Relaxed surfaces of Fe9O10 (P-1)

Miller indices refer to the conventional cell with roughly a = 5.4 Å, b = 6.1 Å, c = 6.9 Å, alpha = 103.3°, beta = 97.4°, gamma = 107.4°. A slab's termination, or an adsorbate's site, needn't be the most stable one. Unless it was free, the lattice is the bulk crystal's, which may come from another functional.

A (10-3) slab with NH3 added as an adsorbate (36 Fe, 3 H, 1 N and 40 O atoms, net moment 24 μB), relaxed in r2SCAN+U with the first 19 atoms held:
80
Lattice="6.1003 0 0 -0.2647 15.0942 0 0 0 20.9468" pbc="T T F"
O 1.599 4.383 5.794
Fe 2.995 2.847 5.947
Fe 5.812 8.969 5.911
O 1.186 10.39 5.896
Fe 0.047 0.056 5.955
O 1.273 1.61 5.978
O 4.707 4.578 5.954
Fe -0.01 5.99 6.015
O 1.315 7.409 5.96
O 4.269 7.653 6.049
Fe 2.729 9.031 5.979
Fe 2.973 12.218 6.011
O 4.691 13.503 6.035
O 4.661 1.74 6.083
Fe 2.925 5.903 6.057
O 4.366 10.721 6.056
Fe -0.111 11.985 6.148
O 1.325 13.284 6.064
Fe 0.056 3.142 6.204
O 5.936 8.984 8.044
Fe 4.594 1.445 8.095
Fe 1.609 1.646 8.136
O 3.212 2.898 8.12
O 6.013 2.953 8.144
Fe 4.479 4.525 8.122
O 2.888 9.009 8.123
O -0.151 12.057 8.118
Fe 4.365 13.636 8.065
Fe 1.414 13.682 8.12
O 0.083 0.086 8.223
O 5.757 6.143 8.201
O 2.984 6.176 8.183
Fe 1.33 7.436 8.153
Fe 4.428 7.662 8.249
Fe 1.283 10.455 8.17
Fe 4.381 10.505 8.219
O 2.736 12.018 8.255
O 3.134 0.032 8.363
O 4.372 13.457 10.133
O 4.77 1.588 10.246
Fe 2.923 5.958 10.21
O 4.317 7.458 10.237
Fe 0.119 0.005 10.349
O 1.661 1.59 10.317
Fe 3.106 2.984 10.316
Fe 0.11 3.151 10.274
O 4.433 4.557 10.297
Fe -0.063 6.07 10.27
O 1.572 7.438 10.298
Fe 2.803 9.041 10.308
O 4.14 10.622 10.266
O 1.287 10.671 10.286
Fe 5.813 12.03 10.296
O 1.534 4.576 10.421
Fe 2.828 12.161 10.363
Fe 2.936 15.077 10.434
O 1.364 13.542 10.507
Fe 1.164 10.382 12.212
Fe 4.481 7.667 12.338
O 2.612 11.808 12.342
O 0.286 0.148 12.4
O 3.319 0.189 12.44
O 3.099 5.997 12.403
O -0.032 6.169 12.368
O -0.163 11.912 12.438
Fe 1.702 1.598 12.498
Fe 4.828 1.581 12.478
Fe 1.606 4.554 12.541
Fe 4.629 4.584 12.474
Fe 1.349 7.53 12.454
O 2.655 9.026 12.497
Fe 4.268 10.65 12.47
O 3.18 2.968 12.569
O 0.075 3.231 12.57
Fe 0.953 13.434 12.601
O 5.754 9.185 12.651
H 2.895 14.684 13.22
N 1.842 13.761 14.294
H 2.284 12.953 14.714
H 1.364 14.281 15.021

A (10-3) slab with NH3 added as an adsorbate (36 Fe, 3 H, 1 N and 40 O atoms, net moment 24 μB), relaxed in r2SCAN+U with the first 19 atoms held:
80
Lattice="6.1003 0 0 -0.2647 15.0942 0 0 0 20.9468" pbc="T T F"
O 1.599 4.383 5.794
Fe 2.995 2.847 5.947
Fe 5.812 8.969 5.911
O 1.186 10.39 5.896
Fe 0.047 0.056 5.955
O 1.273 1.61 5.978
O 4.707 4.578 5.954
Fe -0.01 5.99 6.015
O 1.315 7.409 5.96
O 4.269 7.653 6.049
Fe 2.729 9.031 5.979
Fe 2.973 12.218 6.011
O 4.691 13.503 6.035
O 4.661 1.74 6.083
Fe 2.925 5.903 6.057
O 4.366 10.721 6.056
Fe -0.111 11.985 6.148
O 1.325 13.284 6.064
Fe 0.056 3.142 6.204
O -0.136 8.975 8.044
Fe 4.58 1.453 8.077
Fe 1.597 1.604 8.125
O 3.183 2.912 8.131
O 6.004 2.964 8.142
Fe 4.464 4.526 8.131
O 2.896 9.004 8.126
O -0.19 12.011 8.104
Fe 4.346 13.634 8.053
Fe 1.368 13.666 8.083
O 0.044 0.116 8.229
O 5.771 6.14 8.199
O 3 6.18 8.189
Fe 1.346 7.44 8.157
Fe 4.447 7.672 8.247
Fe 1.302 10.468 8.175
Fe 4.395 10.484 8.211
O 2.771 11.997 8.211
O 3.159 0.08 8.344
O 4.363 13.475 10.126
O 4.64 1.652 10.248
Fe 2.977 5.975 10.214
O 4.356 7.468 10.247
O 1.341 13.542 10.21
O 1.521 1.587 10.305
Fe 3.058 3.007 10.322
Fe 0.036 3.174 10.255
O 4.482 4.599 10.3
Fe -0.023 6.082 10.257
O 1.613 7.426 10.312
Fe 2.844 9.057 10.316
O 4.189 10.635 10.251
O 1.348 10.685 10.296
Fe 5.848 12.053 10.297
Fe 2.85 12.166 10.332
O 1.604 4.516 10.397
Fe 2.886 15.073 10.402
Fe 5.819 15.084 10.371
Fe 1.261 10.478 12.24
Fe 1.506 1.629 12.266
Fe 4.483 7.699 12.348
O 2.763 11.856 12.325
O 2.78 0.082 12.39
O 0.086 0.285 12.376
O 3.163 5.955 12.417
O 0.005 6.164 12.36
Fe 1.298 7.625 12.438
Fe 4.418 10.74 12.449
Fe 1.25 13.577 12.435
O 3.088 2.887 12.537
O 0.147 3.209 12.546
Fe 4.675 4.542 12.451
Fe 1.633 4.616 12.532
O 2.691 9.034 12.498
O 0.031 11.995 12.464
Fe 4.522 1.396 12.64
O 5.819 9.203 12.654
H 5.092 0.069 14.803
N 4.488 0.885 14.783
H 3.555 0.573 15.022
H 4.804 1.534 15.492

A (10-3) slab with NH3 added as an adsorbate (36 Fe, 3 H, 1 N and 40 O atoms, net moment 24 μB), relaxed in r2SCAN+U with the first 19 atoms held:
80
Lattice="6.1003 0 0 -0.2647 15.0942 0 0 0 20.9468" pbc="T T F"
O 1.599 4.383 5.794
Fe 2.995 2.847 5.947
Fe 5.812 8.969 5.911
O 1.186 10.39 5.896
Fe 0.047 0.056 5.955
O 1.273 1.61 5.978
O 4.707 4.578 5.954
Fe -0.01 5.99 6.015
O 1.315 7.409 5.96
O 4.269 7.653 6.049
Fe 2.729 9.031 5.979
Fe 2.973 12.218 6.011
O 4.691 13.503 6.035
O 4.661 1.74 6.083
Fe 2.925 5.903 6.057
O 4.366 10.721 6.056
Fe -0.111 11.985 6.148
O 1.325 13.284 6.064
Fe 0.056 3.142 6.204
O -0.136 8.977 8.043
Fe 4.582 1.446 8.075
Fe 1.594 1.597 8.128
O 3.184 2.907 8.129
O 6.005 2.959 8.142
Fe 4.465 4.526 8.129
O 2.897 9.005 8.124
O -0.19 12.015 8.106
Fe 4.345 13.632 8.057
Fe 1.363 13.66 8.087
O 0.041 0.112 8.242
O 5.772 6.139 8.195
O 3.001 6.18 8.186
Fe 1.346 7.443 8.156
Fe 4.448 7.674 8.242
Fe 1.304 10.471 8.173
Fe 4.395 10.488 8.214
O 2.773 12.002 8.211
O 3.154 0.079 8.342
O 4.359 13.481 10.133
Fe 0.045 3.188 10.247
Fe 2.982 5.981 10.209
O 4.359 7.47 10.241
O 1.339 13.539 10.223
O 1.515 1.585 10.315
O 4.64 1.659 10.259
Fe 3.051 3.019 10.303
O 4.485 4.602 10.295
Fe -0.021 6.087 10.253
O 1.615 7.427 10.309
Fe 2.847 9.056 10.312
O 4.185 10.637 10.251
O 1.351 10.679 10.287
Fe 5.845 12.056 10.307
Fe 2.841 12.171 10.343
O 1.612 4.52 10.391
Fe 2.863 15.058 10.397
Fe 5.834 15.064 10.395
Fe 1.249 10.461 12.226
Fe 1.501 1.646 12.278
O 2.751 11.844 12.335
O 2.805 0.132 12.386
O 0.043 0.35 12.414
O 3.168 5.958 12.414
O 0.009 6.159 12.353
Fe 1.296 7.628 12.437
Fe 4.48 7.687 12.351
Fe 4.406 10.716 12.439
O 0.008 11.948 12.445
Fe 4.499 1.408 12.473
O 3.106 2.897 12.539
O 0.161 3.23 12.532
Fe 4.681 4.545 12.451
Fe 1.639 4.632 12.529
O 2.695 9.029 12.497
Fe 1.304 13.547 12.573
O 5.823 9.175 12.66
N 0.972 13.664 14.729
H 0.393 12.857 14.931
H 0.419 14.496 14.904
H 1.766 13.661 15.356

A (10-3) slab with NH3 added as an adsorbate (36 Fe, 3 H, 1 N and 40 O atoms, net moment 24 μB), relaxed in r2SCAN+U with the first 19 atoms held:
80
Lattice="6.1003 0 0 -0.2647 15.0942 0 0 0 20.9468" pbc="T T F"
O 1.599 4.383 5.794
Fe 2.995 2.847 5.947
Fe 5.812 8.969 5.911
O 1.186 10.39 5.896
Fe 0.047 0.056 5.955
O 1.273 1.61 5.978
O 4.707 4.578 5.954
Fe -0.01 5.99 6.015
O 1.315 7.409 5.96
O 4.269 7.653 6.049
Fe 2.729 9.031 5.979
Fe 2.973 12.218 6.011
O 4.691 13.503 6.035
O 4.661 1.74 6.083
Fe 2.925 5.903 6.057
O 4.366 10.721 6.056
Fe -0.111 11.985 6.148
O 1.325 13.284 6.064
Fe 0.056 3.142 6.204
O -0.136 8.975 8.044
Fe 4.58 1.453 8.076
Fe 1.598 1.604 8.125
O 3.183 2.912 8.132
O 6.005 2.964 8.142
Fe 4.464 4.526 8.131
O 2.896 9.004 8.126
O -0.19 12.011 8.104
Fe 4.346 13.634 8.053
Fe 1.369 13.666 8.083
O 0.045 0.116 8.229
O 5.77 6.14 8.199
O 2.999 6.18 8.189
Fe 1.346 7.44 8.157
Fe 4.447 7.672 8.246
Fe 1.302 10.468 8.175
Fe 4.395 10.484 8.211
O 2.771 11.997 8.212
O 3.159 0.08 8.346
O 4.363 13.475 10.126
Fe 2.976 5.976 10.214
O 4.355 7.468 10.245
O 1.343 13.542 10.21
O 1.523 1.586 10.307
O 4.64 1.652 10.256
Fe 3.059 3.007 10.321
Fe 0.037 3.175 10.255
O 4.482 4.6 10.3
Fe -0.023 6.083 10.257
O 1.612 7.427 10.312
Fe 2.844 9.056 10.316
O 4.189 10.635 10.252
O 1.348 10.685 10.297
Fe 5.848 12.053 10.297
Fe 2.851 12.166 10.332
O 1.604 4.515 10.397
Fe 2.887 15.074 10.404
Fe 5.819 15.084 10.37
Fe 1.262 10.477 12.241
Fe 1.506 1.63 12.267
Fe 4.482 7.7 12.35
O 2.763 11.856 12.324
O 2.78 0.082 12.394
O 0.082 0.288 12.377
Fe 4.674 4.542 12.45
O 3.161 5.955 12.417
O 0.003 6.164 12.361
Fe 1.296 7.626 12.439
Fe 1.248 13.578 12.434
O 3.088 2.888 12.537
O 0.148 3.209 12.545
Fe 1.632 4.617 12.531
O 2.691 9.034 12.498
Fe 4.419 10.741 12.45
O 0.031 11.994 12.463
Fe 4.524 1.398 12.639
O 5.82 9.205 12.655
H 5.219 0.147 14.817
N 4.488 0.849 14.768
H 3.605 0.372 14.914
H 4.628 1.515 15.517

A (10-3) slab (36 Fe and 40 O atoms, net moment 24 μB), relaxed in r2SCAN+U with the first 19 atoms held:
76
Lattice="6.1003 0 0 -0.2647 15.0942 0 0 0 20.9468" pbc="T T F"
O 1.599 4.383 5.794
Fe 2.995 2.847 5.947
Fe 5.812 8.969 5.911
O 1.186 10.39 5.896
Fe 0.047 0.056 5.955
O 1.273 1.61 5.978
O 4.707 4.578 5.954
Fe -0.01 5.99 6.015
O 1.315 7.409 5.96
O 4.269 7.653 6.049
Fe 2.729 9.031 5.979
Fe 2.973 12.218 6.011
O 4.691 13.503 6.035
O 4.661 1.74 6.083
Fe 2.925 5.903 6.057
O 4.366 10.721 6.056
Fe -0.111 11.985 6.148
O 1.325 13.284 6.064
Fe 0.056 3.142 6.204
O -0.135 8.975 8.043
Fe 4.579 1.451 8.072
Fe 1.596 1.603 8.129
O 3.183 2.91 8.13
O 6.003 2.96 8.143
Fe 4.465 4.528 8.132
O 2.898 9.005 8.125
O -0.189 12.015 8.104
Fe 4.345 13.633 8.053
Fe 1.365 13.663 8.081
O 0.042 0.116 8.232
O 5.773 6.139 8.199
O 3.002 6.181 8.19
Fe 1.348 7.441 8.159
Fe 4.448 7.672 8.247
Fe 1.302 10.468 8.176
Fe 4.397 10.486 8.214
O 2.77 12.001 8.212
O 3.155 0.082 8.338
O 4.359 13.481 10.124
Fe 2.983 5.982 10.218
O 4.359 7.471 10.246
O 1.336 13.544 10.215
O 1.518 1.584 10.32
O 4.637 1.653 10.26
Fe 3.051 3.018 10.312
Fe 0.046 3.186 10.252
O 4.486 4.602 10.3
Fe -0.022 6.088 10.26
O 1.616 7.429 10.313
Fe 2.848 9.059 10.317
O 4.192 10.639 10.254
O 1.353 10.685 10.294
Fe 5.847 12.052 10.301
Fe 2.851 12.164 10.337
O 1.612 4.521 10.395
Fe 2.865 15.065 10.39
Fe 5.826 15.073 10.372
Fe 1.261 10.474 12.24
Fe 1.493 1.634 12.287
O 2.762 11.857 12.324
O 2.777 0.09 12.389
O 0.047 0.318 12.389
O 3.167 5.95 12.415
O 0.008 6.165 12.358
Fe 1.299 7.629 12.442
Fe 4.485 7.702 12.356
Fe 4.496 1.37 12.496
O 3.11 2.864 12.54
O 0.163 3.219 12.527
Fe 4.682 4.539 12.456
Fe 1.639 4.625 12.538
O 2.697 9.033 12.495
Fe 4.421 10.75 12.462
O 0.037 11.996 12.452
Fe 1.269 13.565 12.468
O 5.822 9.209 12.65
